Relaxed structures: Fm-3m NaI(100) on R-3m NaInSe2(10-14)

8 cells of NaI(100) on 5 of NaInSe2(10-14), with [011] along [3-2-1-1]; the film is strained by +2.7% and −1.4% in the plane and +0.0% along its normal. The learned potential PET-MAD placed the film on the substrate, for up to three pairs of terminations. DFT then relaxed up to 6 Å on each side of the interface, with the rest of the substrate held and the rest of the film rigid, and the same atoms of each slab alone.

The interface (48 I, 40 In, 88 Na and 80 Se atoms), relaxed in r2SCAN+rVV10:
256
Lattice="3.9795 8.2879 0 -15.918 8.2879 0 0 0 53.76" pbc="T T F"
Se -7.953 5.413 6.985
Se -3.973 5.413 6.985
Se 0.006 5.413 6.985
Se -11.932 13.701 6.985
Se -7.953 13.701 6.985
Na -5.964 3.137 7.198
Na -1.984 3.137 7.198
Na -13.922 11.425 7.198
Na -9.943 11.424 7.198
Na -5.964 11.424 7.198
Se -0.001 0.827 7.313
Se -11.94 9.115 7.313
Se -7.96 9.115 7.313
Se -3.981 9.115 7.313
Se -0.001 9.115 7.313
In -9.944 7.156 7.482
In -5.965 7.156 7.482
In -1.985 7.156 7.482
In 1.995 7.156 7.482
In -9.944 15.444 7.482
Na -7.959 5.081 10.017
Na -3.979 5.081 10.017
Na 0 5.081 10.017
Na -11.938 13.369 10.017
Na -7.959 13.369 10.017
In 0.001 0.967 10.076
Se -13.929 7.309 10.133
Se -9.949 7.309 10.133
Se -5.97 7.309 10.133
Se -1.99 7.309 10.133
Se 1.989 7.309 10.133
In -11.938 9.255 10.076
In -7.958 9.255 10.076
In -3.979 9.255 10.076
In 0.001 9.254 10.076
Se -1.989 2.865 10.182
Se -13.928 11.153 10.182
Se -9.948 11.153 10.182
Se -5.969 11.153 10.182
Se -1.989 11.153 10.182
Se 0 0.954 12.864
Se -11.938 9.242 12.864
Se -7.959 9.242 12.864
Se -3.979 9.242 12.864
Se 0 9.242 12.864
In -1.99 2.878 12.963
Na -9.949 7.022 12.963
Na -5.969 7.022 12.963
Na -1.99 7.022 12.963
Na 1.99 7.022 12.963
In -13.928 11.166 12.963
In -9.949 11.166 12.963
In -5.969 11.166 12.963
In -1.99 11.166 12.963
Na -9.949 15.31 12.963
Se -7.959 4.801 13.062
Se -3.979 4.801 13.062
Se 0 4.801 13.062
Se -11.938 13.089 13.062
Se -7.959 13.089 13.062
Se -1.99 2.865 15.732
Se -13.928 11.153 15.732
Se -9.949 11.153 15.732
Se -5.969 11.153 15.732
Se -1.99 11.153 15.732
Na 0 0.645 15.831
In -7.959 4.789 15.831
In -3.979 4.789 15.831
In 0 4.789 15.831
Na -11.938 8.933 15.831
Na -7.959 8.933 15.831
Na -3.979 8.933 15.831
Na 0 8.933 15.831
In -11.938 13.077 15.831
In -7.959 13.077 15.831
Se -9.949 6.712 15.93
Se -5.969 6.712 15.93
Se -1.99 6.712 15.93
Se 1.99 6.712 15.93
Se -9.949 15 15.93
Se -7.959 4.776 18.6
Se -3.979 4.776 18.6
Se 0 4.776 18.6
Se -11.938 13.064 18.6
Se -7.959 13.064 18.6
Na -1.99 2.556 18.699
In -9.949 6.699 18.699
In -5.969 6.699 18.699
In -1.99 6.699 18.699
In 1.99 6.699 18.699
Na -13.928 10.844 18.699
Na -9.949 10.844 18.699
Na -5.969 10.844 18.699
Na -1.99 10.843 18.699
In -9.949 14.987 18.699
Se 0 0.335 18.798
Se -11.938 8.623 18.798
Se -7.959 8.623 18.798
Se -3.979 8.623 18.798
Se 0 8.623 18.798
Se -9.949 6.687 21.468
Se -5.969 6.687 21.468
Se -1.99 6.687 21.468
Se 1.99 6.687 21.468
Se -9.949 14.975 21.468
In 0 0.322 21.567
Na -7.959 4.466 21.567
Na -3.979 4.466 21.567
Na 0 4.466 21.567
In -11.938 8.61 21.567
In -7.959 8.61 21.567
In -3.979 8.61 21.567
In 0 8.61 21.567
Na -11.938 12.754 21.567
Na -7.959 12.754 21.567
Se -1.99 2.246 21.666
Se -13.928 10.534 21.666
Se -9.949 10.534 21.666
Se -5.969 10.534 21.666
Se -1.99 10.534 21.666
Se -0.024 8.619 24.332
Se 0.018 0.347 24.381
Se 0.018 4.15 24.408
Se -7.937 4.231 24.394
Se -3.984 4.201 24.442
Na 2.004 6.41 24.433
Se -11.968 8.614 24.388
Se -7.933 8.617 24.354
Se -3.977 8.631 24.371
In -13.924 10.51 24.426
In -9.941 10.485 24.447
In -5.957 10.548 24.438
In -2.001 10.543 24.444
Se -11.948 12.427 24.395
Se -7.982 12.487 24.367
In -2.001 2.229 24.455
Na -9.958 6.433 24.486
Na -5.94 6.428 24.525
Na -1.994 6.391 24.516
Na -9.974 14.705 24.534
In 0.075 4.311 27.044
In -7.982 4.386 27.043
In -11.951 12.589 27.039
In -7.985 12.603 26.991
In -3.983 4.209 27.124
Se -2.009 2.303 27.174
Na -0.028 8.321 27.245
Se -9.923 10.612 27.165
Se -5.943 10.71 27.173
Se -2.048 10.652 27.202
Se 2.02 6.156 27.311
Se -9.999 6.117 27.441
Na -7.874 8.393 27.418
Se -13.908 10.71 27.385
Na -0.032 0.124 27.502
Na -11.972 8.33 27.526
Na -3.94 8.324 27.48
Se -1.934 5.917 27.644
Se -5.93 6.056 27.621
Se -10.015 14.301 27.59
I -0.557 0.994 30.638
Na -1.736 4.791 30.6
I -4.475 3.34 30.723
Na -5.639 6.368 30.687
I -6.679 9.5 30.736
Na -13.633 10.641 30.741
Na -11.493 14.58 30.704
I -12.462 7.608 30.763
I -2.702 7.808 30.811
I -10.579 11.599 30.841
I -8.581 5.346 30.944
Na -3.614 10.731 30.932
Na -7.597 12.738 30.902
I 1.263 5.341 30.953
Na -9.569 8.514 31.026
Na 0.444 8.469 31.032
Na -0.613 1.253 33.921
I -1.647 4.376 33.927
I -5.592 6.448 33.943
Na -4.596 3.362 33.972
Na -8.577 5.398 34.046
Na 1.352 5.366 34.032
Na -12.585 7.495 33.987
Na -2.628 7.482 34.001
I 0.365 8.537 34.043
Na -6.589 9.527 33.961
I -13.578 10.561 33.968
I -3.608 10.598 34.028
Na -10.609 11.631 33.999
I -7.606 12.654 33.998
I -11.568 14.724 33.955
I -9.583 8.512 34.065
I -0.633 1.256 37.165
I -4.613 3.328 37.165
Na -1.628 4.364 37.165
I -8.592 5.4 37.165
I 1.356 5.4 37.165
Na -5.608 6.436 37.165
I -12.572 7.472 37.165
I -2.623 7.472 37.165
Na -9.587 8.508 37.165
Na 0.362 8.508 37.165
I -6.603 9.544 37.165
Na -13.567 10.58 37.165
Na -3.618 10.58 37.165
I -10.582 11.616 37.165
Na -7.597 12.652 37.165
Na -11.577 14.724 37.165
Na -0.633 1.256 40.356
Na -4.613 3.328 40.356
I -1.628 4.364 40.356
Na -8.592 5.4 40.356
Na 1.356 5.4 40.356
I -5.608 6.436 40.356
Na -12.572 7.472 40.356
Na -2.623 7.472 40.356
I -9.587 8.508 40.356
I 0.362 8.508 40.356
Na -6.603 9.544 40.356
I -13.567 10.58 40.356
I -3.618 10.58 40.356
Na -10.582 11.616 40.356
I -7.597 12.652 40.356
I -11.577 14.724 40.356
I -0.631 1.26 43.507
I -4.61 3.332 43.507
I -8.59 5.404 43.507
I 1.359 5.404 43.507
I -12.569 7.476 43.507
I -2.62 7.476 43.507
I -6.6 9.548 43.507
I -10.579 11.62 43.507
Na -1.617 4.372 43.571
Na -5.597 6.444 43.571
Na -9.576 8.516 43.571
Na 0.372 8.516 43.571
Na -13.556 10.588 43.571
Na -3.607 10.588 43.571
Na -7.587 12.66 43.571
Na -11.566 14.732 43.571
Na -0.629 1.261 46.602
Na -4.609 3.333 46.602
Na -8.588 5.405 46.602
Na 1.361 5.405 46.602
Na -12.568 7.477 46.602
Na -2.619 7.477 46.602
Na -6.598 9.549 46.602
Na -10.578 11.621 46.602
I -1.625 4.367 46.775
I -5.604 6.439 46.775
I -9.584 8.511 46.775
I 0.365 8.511 46.775
I -13.563 10.583 46.775
I -3.615 10.583 46.775
I -7.594 12.655 46.775
I -11.574 14.727 46.775

The strained slab of Fm-3m NaI(100) alone (48 I and 48 Na atoms), relaxed in r2SCAN+rVV10:
96
Lattice="3.9795 8.2879 0 -15.918 8.2879 0 0 0 30.24" pbc="T T F"
I -0.631 1.258 7.106
I -4.611 3.33 7.106
I -8.59 5.402 7.106
I 1.359 5.402 7.106
I -12.57 7.474 7.106
I -2.621 7.474 7.106
I -6.6 9.546 7.106
I -10.58 11.618 7.106
Na -1.625 4.365 7.278
Na -5.605 6.437 7.278
Na -9.584 8.509 7.278
Na 0.364 8.509 7.278
Na -13.564 10.581 7.278
Na -3.615 10.581 7.278
Na -7.595 12.653 7.278
Na -11.574 14.725 7.278
Na -0.631 1.258 10.311
Na -4.61 3.33 10.311
Na -8.59 5.402 10.311
Na 1.359 5.402 10.311
Na -12.569 7.474 10.311
Na -2.621 7.474 10.311
Na -6.6 9.546 10.311
Na -10.58 11.618 10.311
I -1.627 4.368 10.374
I -5.606 6.44 10.374
I -9.586 8.512 10.374
I 0.363 8.512 10.374
I -13.565 10.584 10.374
I -3.616 10.584 10.374
I -7.596 12.656 10.374
I -11.575 14.728 10.374
I -0.633 1.256 13.525
I -4.613 3.328 13.525
Na -1.628 4.364 13.525
I -8.592 5.4 13.525
I 1.356 5.4 13.525
Na -5.608 6.436 13.525
I -12.572 7.472 13.525
I -2.623 7.472 13.525
Na -9.587 8.508 13.525
Na 0.362 8.508 13.525
I -6.603 9.544 13.525
Na -13.567 10.58 13.525
Na -3.618 10.58 13.525
I -10.582 11.616 13.525
Na -7.597 12.652 13.525
Na -11.577 14.724 13.525
Na -0.633 1.256 16.715
Na -4.613 3.328 16.715
I -1.628 4.364 16.715
Na -8.592 5.4 16.715
Na 1.356 5.4 16.715
I -5.608 6.436 16.715
Na -12.572 7.472 16.715
Na -2.623 7.472 16.715
I -9.587 8.508 16.715
I 0.362 8.508 16.715
Na -6.603 9.544 16.715
I -13.567 10.58 16.715
I -3.618 10.58 16.715
Na -10.582 11.616 16.715
I -7.597 12.652 16.715
I -11.577 14.724 16.715
I -0.631 1.26 19.866
I -4.61 3.332 19.866
Na -1.617 4.372 19.931
I -8.59 5.404 19.866
I 1.359 5.404 19.866
Na -5.597 6.444 19.931
I -12.569 7.476 19.866
I -2.62 7.476 19.866
Na -9.576 8.516 19.931
Na 0.372 8.516 19.931
I -6.6 9.548 19.866
Na -13.556 10.588 19.931
Na -3.607 10.588 19.931
I -10.579 11.62 19.866
Na -7.587 12.66 19.931
Na -11.566 14.732 19.931
Na -0.629 1.261 22.962
Na -4.609 3.333 22.962
Na -8.588 5.405 22.962
Na 1.361 5.405 22.962
Na -12.568 7.477 22.962
Na -2.619 7.477 22.962
Na -6.598 9.549 22.962
Na -10.578 11.621 22.962
I -1.625 4.367 23.135
I -5.604 6.439 23.135
I -9.584 8.511 23.135
I 0.365 8.511 23.135
I -13.563 10.583 23.135
I -3.615 10.583 23.135
I -7.594 12.655 23.135
I -11.574 14.727 23.135
